Relaxed crystal structures

AgGa2Te3I (Cm), relaxed in r2SCAN+rVV10:
{"group": "Cm", "cell": {"a": 14.107, "b": 4.202, "c": 7.783, "beta": 99.67}, "sites": [["Ag", "2a", 0, 0, 0], ["Ga", "2a", 0.248, 0, 0.706], ["Ga", "2a", 0.4933, 0, 0.478], ["Te", "2a", 0.4347, 0, 0.7786], ["Te", "2a", 0.6842, 0, 0.5089], ["Te", "2a", 0.9245, 0, 0.2974], ["I", "2a", 0.2025, 0, 0.0147]]}

CuIn2Te3I (Cm), relaxed in r2SCAN+rVV10:
{"group": "Cm", "cell": {"a": 14.491, "b": 4.378, "c": 7.566, "beta": 99.36}, "sites": [["Cu", "2a", 0, 0, 0], ["In", "2a", 0.2569, 0, 0.7403], ["In", "2a", 0.4999, 0, 0.4886], ["Te", "2a", 0.4513, 0, 0.8346], ["Te", "2a", 0.698, 0, 0.5147], ["Te", "2a", 0.927, 0, 0.2845], ["I", "2a", 0.185, 0, 0.0585]]}

AgIn2Se3I (Cm), relaxed in r2SCAN+rVV10:
{"group": "Cm", "cell": {"a": 13.896, "b": 4.139, "c": 7.528, "beta": 100.03}, "sites": [["Ag", "2a", 0, 0, 0], ["In", "2a", 0.2594, 0, 0.703], ["In", "2a", 0.5025, 0, 0.4712], ["Se", "2a", 0.4468, 0, 0.7838], ["Se", "2a", 0.6952, 0, 0.4998], ["Se", "2a", 0.9285, 0, 0.2933], ["I", "2a", 0.2072, 0, 0.038]]}

AgIn2S3I (Cm), relaxed in r2SCAN+rVV10:
{"group": "Cm", "cell": {"a": 13.466, "b": 3.997, "c": 7.289, "beta": 99.74}, "sites": [["Ag", "2a", 0, 0, 0], ["In", "2a", 0.2662, 0, 0.715], ["In", "2a", 0.5103, 0, 0.4801], ["S", "2a", 0.4508, 0, 0.7846], ["S", "2a", 0.7009, 0, 0.5237], ["S", "2a", 0.9439, 0, 0.3071], ["I", "2a", 0.2155, 0, 0.0611]]}
